Relaxed surfaces of CeZr2N4 (C2/m)

Miller indices refer to the conventional cell with roughly a = 10.7 Å, b = 3.2 Å, c = 12.1 Å, beta = 118.7°. A slab's termination, or an adsorbate's site, needn't be the most stable one. Unless it was free, the lattice is the bulk crystal's, which may come from another functional.

A (31-2) slab (10 Ce, 40 N and 20 Zr atoms), relaxed in r2SCAN:
70
Lattice="7.2516 0 0 -1.2437 10.6741 0 0 0 26.8221" pbc="T T F"
N -0.627 6.782 7.755
Ce 4.51 6.71 7.988
N 2.304 8.21 8.33
N 2.311 5.23 8.433
Zr 0.193 8.644 8.443
N 5.273 9.527 8.625
Zr 0.068 4.896 8.661
Zr 3.087 10.104 8.789
N 2.132 0.049 8.905
N 5.139 4.61 8.868
Ce 3.213 3.391 8.993
Zr 0.018 0.965 9.088
N 5.179 1.424 9.213
N 0.854 2.925 9.237
N 4.52 7.007 10.204
Ce 2.221 6.795 10.284
N 0.113 8.413 10.509
N 0.128 5.43 10.631
Zr 5.253 8.848 10.728
N 3.096 9.796 10.87
Zr 5.175 5.1 11.028
Zr 0.946 10.443 11.05
N 0.031 0.484 11.153
N 3.044 4.641 11.23
Zr 5.068 1.384 11.32
N 2.984 1.715 11.605
Ce 0.976 3.343 11.556
N 5.948 3.212 11.848
N 2.293 7.231 12.585
Ce 0.033 7.038 12.771
N 5.185 8.73 12.884
Zr 3.068 9.104 13.091
N 5.18 5.742 13.166
N 0.906 10.004 13.256
Zr 0 0 13.411
Zr 3.004 5.337 13.411
N 5.101 0.671 13.566
Zr 2.94 1.57 13.731
N 0.828 4.932 13.656
N 0.823 1.944 13.939
Ce 5.975 3.636 14.051
N 3.715 3.443 14.237
N 0.06 7.462 14.974
N 3.024 8.959 15.217
Ce 5.032 7.331 15.266
Zr 0.94 9.29 15.502
N 2.964 6.033 15.592
N 5.976 10.19 15.669
Zr 5.062 0.231 15.772
Zr 0.833 5.575 15.794
N 2.912 0.879 15.952
Zr 0.755 1.827 16.094
N 5.88 5.245 16.191
N 5.894 2.262 16.313
Ce 3.787 3.879 16.538
N 1.488 3.667 16.618
N 5.154 7.749 17.585
N 0.829 9.25 17.609
Zr 5.99 9.709 17.734
Ce 2.795 7.283 17.829
N 3.876 10.625 17.917
Zr 2.921 0.57 18.033
N 0.869 6.064 17.954
N 0.735 1.148 18.197
Zr 5.94 5.778 18.161
Zr 5.815 2.03 18.379
N 3.697 5.444 18.389
N 3.704 2.464 18.492
Ce 1.498 3.964 18.834
N 6.635 3.892 19.068

A (001) slab (2 Ce, 8 N and 4 Zr atoms), relaxed in r2SCAN with the first 6 atoms held:
14
Lattice="3.2529 0 0 1.6265 5.3644 0 0 0 24.7618" pbc="T T F"
N 3.253 3.921 10.318
Zr 1.626 2.492 11.2
N 3.253 1.115 11.58
N 1.626 3.529 13.019
Ce 3.253 5.114 13.236
N 3.253 1.115 14.566
N 1.626 4.185 7.9
Zr 3.253 3.047 8.355
N 1.626 1.484 9.089
Zr 3.253 0.09 9.613
Zr 1.626 2.588 15.056
N 3.253 4.045 15.478
Ce 3.253 0.137 16.656
N 1.626 1.51 16.913

A (101) slab (8 Ce, 32 N and 16 Zr atoms), relaxed in r2SCAN:
56
Lattice="3.2529 0 0 0 19.4506 0 0 0 26.6878" pbc="T T F"
N 1.626 2.694 7.825
N 0 18.992 8.004
N 1.626 6.015 8.276
Zr 1.626 0.769 8.635
Ce 0 3.86 8.649
Zr 0 7.24 8.688
N 1.626 9.065 8.763
Zr 0 10.418 9.1
N 1.626 12.136 9.105
Ce 0 17.278 9.2
Zr 0 13.651 9.372
N 1.626 15.142 9.486
N 0 1.729 10.059
N 1.626 18.401 10.199
N 1.626 4.271 10.742
N 0 7.127 10.758
N 0 10.455 11.144
N 0 13.479 11.443
Ce 1.626 2.158 11.676
Zr 1.626 11.78 11.713
Zr 0 5.208 11.804
Zr 1.626 15.076 11.82
Ce 1.626 8.304 11.854
N 0 16.539 12.067
Zr 1.626 18.267 12.232
N 0 0.082 12.754
N 0 3.305 12.985
N 1.626 6.237 13.078
N 0 8.72 13.61
N 1.626 11.651 13.703
N 1.626 14.874 13.934
Zr 0 16.141 14.456
N 1.626 17.868 14.621
Ce 0 6.652 14.834
Zr 1.626 9.748 14.884
Zr 0 19.331 14.868
Zr 0 3.176 14.975
Ce 0 12.799 15.012
N 1.626 1.477 15.245
N 1.626 4.501 15.544
N 1.626 7.829 15.93
N 0 10.685 15.946
N 0 16.006 16.489
N 1.626 13.228 16.628
N 0 19.265 17.202
Zr 1.626 1.306 17.316
Ce 1.626 17.129 17.487
N 0 2.82 17.583
Zr 1.626 4.538 17.587
N 0 5.892 17.924
Zr 1.626 7.717 18
Ce 1.626 11.096 18.039
Zr 0 14.188 18.053
N 0 8.942 18.412
N 1.626 15.416 18.683
N 0 12.262 18.863
